Relaxed structures from a DFT study of Mn on Si's site in SiC (P63mc); 4H polytype, quasi-cubic (k) Si site

They can include metastable forms, forms that only their symmetry keeps from distorting, and reference structures, such as a clean host or a free molecule. Many lattices were held, and may come from another functional.

A supercell with the defect (36 C, 1 Mn and 35 Si atoms, charge -2, net moment 5 μB), relaxed in r2SCAN:
72
Lattice="9.228 0 0 4.614 7.9917 0 0 0 10.0714" pbc="T T T"
Mn 13.839 7.99 0.033
C 1.536 2.661 1.886
C 4.614 2.663 1.887
C 7.693 2.661 1.886
C 3.077 5.33 1.886
C 6.152 5.33 1.886
C 9.228 5.327 1.877
C 7.687 7.99 1.886
C 10.769 7.99 1.886
C 0 -0.001 2.077
Si 3.075 1.775 2.51
Si 6.159 1.775 2.51
Si 9.231 1.761 2.528
Si 4.617 4.447 2.51
Si 7.689 4.439 2.503
Si 10.773 4.439 2.503
Si 6.14 7.114 2.528
Si 9.231 7.11 2.503
Si 12.321 7.114 2.528
C 3.082 1.781 4.412
C 6.159 1.781 4.412
C 9.234 1.802 4.432
C 4.62 4.447 4.412
C 7.698 4.447 4.398
C 10.771 4.446 4.398
C 6.176 7.099 4.432
C 9.235 7.108 4.398
C 12.293 7.099 4.432
Si 0.003 0.003 5.03
Si 4.617 2.667 5.041
Si 7.697 2.674 5.039
Si 10.765 2.674 5.039
Si 6.163 5.331 5.039
Si 9.231 5.331 5.027
Si 12.299 5.331 5.039
Si 7.697 7.988 5.039
Si 10.766 7.988 5.039
C 0.001 0 6.918
C 4.615 2.664 6.931
C 7.689 2.673 6.911
C 10.769 2.673 6.911
C 6.16 5.321 6.911
C 9.229 5.328 6.915
C 12.298 5.321 6.911
C 7.7 7.989 6.911
C 10.758 7.989 6.911
Si 1.546 0.891 7.566
Si 4.613 0.881 7.572
Si 7.679 0.891 7.566
Si 9.226 3.546 7.552
Si 3.07 3.552 7.572
Si 6.154 3.552 7.572
Si 4.612 6.202 7.566
Si 7.685 6.215 7.552
Si 10.768 6.215 7.552
C 1.656 0.954 9.381
C 7.56 0.954 9.381
C 9.222 3.547 9.442
C 4.608 6.067 9.382
C 7.684 6.21 9.442
C 10.76 6.21 9.442
C 4.608 0.871 9.46
C 3.06 3.552 9.46
C 6.156 3.553 9.46
Si 3.055 0.014 10.054
Si 6.167 0.014 10.054
Si 1.54 2.638 10.054
Si 7.682 2.638 10.054
Si 4.611 2.662 10.061
Si 3.096 5.333 10.054
Si 6.126 5.333 10.054
Si 9.225 5.326 10.056

A supercell with the defect (128 C, 1 Mn and 127 Si atoms, charge -2, net moment 5 μB), relaxed in r2SCAN:
256
Lattice="12.304 0 0 6.152 10.6556 0 0 0 20.1428" pbc="T T T"
Si 6.151 0 -0.001
Si 3.076 5.326 -0.002
Mn 6.15 10.653 0.026
C 1.537 2.664 1.89
C 4.613 2.663 1.888
C 7.691 2.663 1.888
C 10.766 2.664 1.89
C 6.152 5.329 1.888
C 9.23 5.329 1.891
C 12.304 5.327 1.888
C 15.377 5.329 1.891
C 7.69 7.992 1.89
C 10.765 7.992 1.888
C 13.842 7.991 1.888
C 16.917 7.992 1.89
C 9.228 10.654 1.89
C 12.304 10.653 1.891
C 15.379 10.654 1.89
C 0 0 2.079
Si 3.07 1.772 2.511
Si 6.153 1.776 2.51
Si 9.236 1.772 2.511
Si 12.305 1.761 2.526
Si 4.614 4.441 2.51
Si 7.692 4.441 2.51
Si 10.766 4.433 2.511
Si 13.843 4.433 2.512
Si 6.152 7.113 2.511
Si 9.222 7.108 2.511
Si 12.304 7.104 2.511
Si 15.387 7.108 2.512
Si 7.677 9.776 2.525
Si 10.76 9.772 2.512
Si 13.849 9.772 2.512
Si 16.932 9.776 2.525
C 3.076 1.777 4.416
C 6.154 1.778 4.412
C 9.232 1.776 4.416
C 12.306 1.8 4.439
C 4.616 4.442 4.412
C 7.692 4.441 4.412
C 10.767 4.443 4.414
C 13.845 4.444 4.414
C 6.154 7.108 4.416
C 9.231 7.104 4.414
C 12.306 7.105 4.412
C 15.38 7.104 4.414
C 7.712 9.758 4.439
C 10.77 9.769 4.414
C 13.842 9.769 4.414
C 16.901 9.758 4.438
Si 0.001 0.001 5.012
Si 6.153 0 5.029
Si 4.613 2.664 5.029
Si 7.694 2.663 5.029
Si 10.77 2.667 5.038
Si 13.84 2.668 5.038
Si 3.076 5.329 5.029
Si 6.153 5.332 5.029
Si 9.23 5.329 5.029
Si 12.305 5.328 5.029
Si 7.695 7.994 5.038
Si 10.766 7.993 5.029
Si 13.843 7.993 5.029
Si 16.915 7.994 5.038
Si 9.23 10.653 5.038
Si 15.38 10.652 5.038
C 0 0 6.921
C 3.08 0.002 6.931
C 6.152 0.001 6.924
C 9.224 0.002 6.931
C 1.542 2.666 6.931
C 4.615 2.665 6.924
C 7.689 2.665 6.924
C 10.763 2.666 6.931
C 3.077 5.327 6.924
C 6.152 5.327 6.924
C 9.227 5.327 6.924
C 12.304 5.328 6.923
C 4.614 7.987 6.931
C 7.69 7.988 6.931
C 10.766 7.992 6.923
C 13.842 7.992 6.923
Si 1.536 0.887 7.551
Si 4.614 0.889 7.554
Si 7.689 0.889 7.554
Si 10.767 0.886 7.551
Si 3.077 3.551 7.554
Si 6.152 3.551 7.551
Si 9.226 3.551 7.554
Si 12.303 3.55 7.552
Si 4.614 6.214 7.554
Si 7.689 6.214 7.554
Si 10.765 6.215 7.55
Si 13.842 6.215 7.55
Si 6.151 8.881 7.551
Si 9.227 8.88 7.552
Si 12.303 8.88 7.55
Si 15.38 8.879 7.552
C 1.536 0.886 9.447
C 4.613 0.888 9.449
C 7.687 0.888 9.449
C 10.764 0.886 9.447
C 3.076 3.55 9.449
C 6.15 3.55 9.447
C 9.224 3.55 9.449
C 12.302 3.55 9.448
C 4.613 6.212 9.449
C 7.688 6.212 9.449
C 10.764 6.214 9.446
C 13.841 6.214 9.446
C 6.15 8.878 9.447
C 9.226 8.878 9.448
C 12.302 8.879 9.446
C 15.378 8.878 9.448
Si -0.001 -0.001 10.071
Si 3.075 0 10.071
Si 6.151 0 10.071
Si 9.227 0 10.071
Si 1.538 2.663 10.071
Si 4.614 2.664 10.073
Si 7.688 2.664 10.073
Si 10.765 2.663 10.071
Si 3.076 5.326 10.071
Si 6.151 5.326 10.073
Si 9.226 5.326 10.071
Si 12.303 5.327 10.069
Si 4.614 7.991 10.071
Si 7.688 7.991 10.071
Si 10.765 7.991 10.069
Si 13.841 7.991 10.069
C 0 0 11.954
C 3.076 0 11.956
C 6.152 0 11.956
C 9.228 0 11.956
C 1.538 2.664 11.956
C 4.615 2.664 11.959
C 7.689 2.664 11.959
C 10.766 2.664 11.956
C 3.076 5.327 11.956
C 6.152 5.327 11.959
C 9.227 5.327 11.956
C 12.304 5.328 11.954
C 4.614 7.991 11.956
C 7.69 7.991 11.956
C 10.766 7.991 11.954
C 13.841 7.991 11.954
Si 3.077 1.777 12.592
Si 6.153 1.777 12.594
Si 9.229 1.777 12.592
Si 12.305 1.776 12.592
Si 4.615 4.441 12.594
Si 7.691 4.441 12.594
Si 10.767 4.441 12.59
Si 13.843 4.441 12.59
Si 6.153 7.104 12.592
Si 9.23 7.104 12.59
Si 12.305 7.104 12.59
Si 15.38 7.104 12.59
Si 7.69 9.769 12.592
Si 10.768 9.768 12.59
Si 13.842 9.768 12.59
Si 16.92 9.769 12.592
C 3.079 1.778 14.479
C 6.154 1.778 14.484
C 9.23 1.778 14.479
C 12.306 1.778 14.476
C 4.616 4.442 14.484
C 7.692 4.442 14.484
C 10.768 4.444 14.475
C 13.844 4.444 14.475
C 6.154 7.105 14.479
C 9.232 7.104 14.475
C 12.306 7.105 14.478
C 15.38 7.104 14.475
C 7.692 9.77 14.476
C 10.77 9.768 14.475
C 13.842 9.768 14.475
C 16.92 9.77 14.476
Si 0.001 0.001 15.121
Si 4.613 2.664 15.115
Si 7.693 2.664 15.116
Si 10.769 2.667 15.109
Si 13.841 2.667 15.108
Si 6.153 5.331 15.116
Si 9.231 5.33 15.112
Si 12.305 5.329 15.109
Si 15.379 5.33 15.111
Si 7.694 7.994 15.109
Si 10.767 7.992 15.109
Si 13.843 7.992 15.109
Si 16.916 7.994 15.109
Si 9.23 10.653 15.108
Si 12.305 10.654 15.111
Si 15.38 10.653 15.109
C 0 0 16.995
C 6.152 -0.001 16.991
C 4.613 2.663 16.997
C 7.692 2.663 16.997
C 10.768 2.672 16.977
C 13.841 2.672 16.977
C 3.076 5.329 16.991
C 6.152 5.33 16.997
C 9.229 5.328 16.992
C 12.304 5.329 16.991
C 7.698 7.99 16.977
C 10.767 7.991 16.991
C 13.841 7.991 16.991
C 16.91 7.99 16.977
C 15.374 10.65 16.977
C 9.234 10.651 16.977
Si 1.549 0.894 17.64
Si 4.61 0.882 17.634
Si 7.693 0.882 17.635
Si 10.754 0.894 17.64
Si 12.304 3.546 17.625
Si 3.069 3.551 17.635
Si 6.152 3.552 17.633
Si 9.234 3.551 17.635
Si 4.611 6.222 17.635
Si 7.692 6.222 17.635
Si 10.765 6.215 17.628
Si 13.841 6.215 17.628
Si 6.151 8.865 17.64
Si 9.223 8.882 17.625
Si 12.303 8.879 17.628
Si 15.383 8.881 17.625
C 4.632 0.88 19.523
C 7.669 0.879 19.523
C 1.671 0.964 19.455
C 10.627 0.966 19.455
C 3.079 3.571 19.524
C 6.151 3.551 19.522
C 9.223 3.57 19.523
C 12.302 3.551 19.514
C 4.596 6.201 19.523
C 7.704 6.201 19.523
C 10.766 6.215 19.52
C 13.838 6.215 19.519
C 6.15 8.719 19.455
C 9.227 8.878 19.514
C 12.302 8.876 19.519
C 15.376 8.877 19.515
Si 3.063 0.014 20.129
Si 9.239 0.013 20.129
Si 1.544 2.645 20.129
Si 10.758 2.645 20.128
Si 4.609 2.661 20.136
Si 7.695 2.66 20.136
Si 6.152 5.333 20.135
Si 9.225 5.326 20.14
Si 12.303 5.319 20.137
Si 4.631 7.994 20.129
Si 7.67 7.994 20.128
Si 10.759 7.994 20.137
Si 13.847 7.994 20.137

A supercell with the defect (36 C, 1 Mn and 35 Si atoms, charge -2, net moment 5 μB), relaxed in HSE06 with r2SCAN's correction to the forces for the k-mesh:
72
Lattice="9.2062 0 0 4.6031 7.9728 0 0 0 10.0483" pbc="T T T"
Mn 13.807 7.971 0.029
C 1.532 2.655 1.882
C 4.603 2.657 1.883
C 7.675 2.655 1.882
C 6.137 5.318 1.882
C 9.206 5.314 1.873
C 12.276 5.318 1.882
C 7.669 7.971 1.882
C 10.744 7.971 1.882
C 4.603 7.972 2.085
Si 3.067 1.771 2.505
Si 6.145 1.771 2.505
Si 9.209 1.758 2.528
Si 4.606 4.436 2.505
Si 7.671 4.429 2.496
Si 10.747 4.429 2.496
Si 6.127 7.096 2.527
Si 9.209 7.093 2.496
Si 12.291 7.096 2.528
C 3.074 1.777 4.401
C 6.145 1.777 4.401
C 9.212 1.8 4.424
C 4.609 4.436 4.401
C 7.68 4.437 4.387
C 10.745 4.436 4.387
C 6.163 7.082 4.424
C 9.213 7.091 4.387
C 12.262 7.081 4.424
Si 0.003 0.003 5.016
Si 4.606 2.661 5.03
Si 7.678 2.669 5.027
Si 10.74 2.668 5.027
Si 6.149 5.318 5.027
Si 9.209 5.318 5.015
Si 12.27 5.317 5.027
Si 7.68 7.969 5.027
Si 10.739 7.969 5.027
C 0.001 0 6.9
C 4.604 2.657 6.916
C 7.67 2.667 6.895
C 10.744 2.667 6.895
C 6.146 5.308 6.895
C 9.207 5.315 6.9
C 12.269 5.308 6.895
C 7.683 7.97 6.895
C 10.732 7.97 6.895
Si 1.543 0.889 7.546
Si 7.66 0.889 7.545
Si 9.204 3.537 7.535
Si 4.601 6.186 7.545
Si 7.667 6.201 7.535
Si 10.742 6.201 7.535
Si 4.602 0.879 7.557
Si 3.063 3.543 7.557
Si 6.14 3.544 7.556
C 4.597 0.868 9.44
C 1.661 0.957 9.355
C 7.533 0.958 9.355
C 3.052 3.544 9.44
C 6.142 3.545 9.44
C 9.2 3.538 9.421
C 4.597 6.042 9.355
C 7.666 6.196 9.421
C 10.735 6.196 9.421
Si 3.05 0.015 10.03
Si 6.15 0.015 10.029
Si 1.538 2.633 10.03
Si 7.663 2.633 10.03
Si 4.6 2.655 10.038
Si 3.088 5.318 10.03
Si 6.112 5.318 10.03
Si 9.203 5.313 10.032

A supercell with the defect (36 C, 1 Mn and 35 Si atoms, charge -2, net moment 5 μB), relaxed in PBEsol with r2SCAN's correction to the forces for the k-mesh:
72
Lattice="9.2371 0 0 4.6185 7.9995 0 0 0 10.0796" pbc="T T T"
Mn 13.854 7.998 0.044
C 1.538 2.665 1.888
C 4.619 2.666 1.889
C 7.699 2.665 1.888
C 3.079 5.334 1.888
C 6.158 5.334 1.888
C 9.237 5.332 1.88
C 7.696 7.997 1.888
C 10.778 7.998 1.888
C 0 -0.001 2.056
Si 3.078 1.777 2.513
Si 6.165 1.777 2.513
Si 9.24 1.766 2.523
Si 7.696 4.443 2.506
Si 10.784 4.443 2.506
Si 4.621 4.451 2.513
Si 6.149 7.119 2.522
Si 9.24 7.117 2.506
Si 12.331 7.12 2.522
C 3.085 1.783 4.415
C 6.166 1.783 4.415
C 9.244 1.804 4.429
C 4.626 4.451 4.415
C 7.706 4.452 4.402
C 10.782 4.451 4.402
C 6.182 7.107 4.429
C 9.245 7.115 4.402
C 12.306 7.107 4.429
Si 0.004 0.004 5.024
Si 4.622 2.67 5.045
Si 7.706 2.677 5.042
Si 10.776 2.676 5.042
Si 6.169 5.338 5.042
Si 9.241 5.337 5.033
Si 12.312 5.337 5.042
Si 7.704 7.996 5.042
Si 10.777 7.996 5.042
C 0.001 0 6.914
C 4.619 2.666 6.936
C 7.697 2.674 6.919
C 10.779 2.674 6.919
C 6.165 5.327 6.919
C 9.238 5.333 6.922
C 12.312 5.328 6.918
C 7.706 7.997 6.919
C 10.77 7.997 6.919
Si 1.543 0.889 7.569
Si 4.618 0.882 7.58
Si 7.692 0.889 7.57
Si 9.235 3.549 7.559
Si 3.073 3.555 7.58
Si 6.16 3.555 7.58
Si 4.617 6.214 7.569
Si 7.693 6.221 7.559
Si 10.778 6.221 7.559
C 1.634 0.941 9.398
C 7.592 0.94 9.398
C 4.612 6.103 9.398
C 4.612 0.871 9.469
C 3.062 3.556 9.469
C 6.161 3.555 9.469
C 9.23 3.551 9.451
C 7.692 6.215 9.451
C 10.769 6.215 9.451
Si 3.054 0.008 10.067
Si 6.176 0.009 10.066
Si 1.535 2.64 10.066
Si 7.694 2.639 10.066
Si 4.615 2.664 10.07
Si 3.097 5.344 10.066
Si 6.133 5.343 10.066
Si 9.234 5.33 10.065
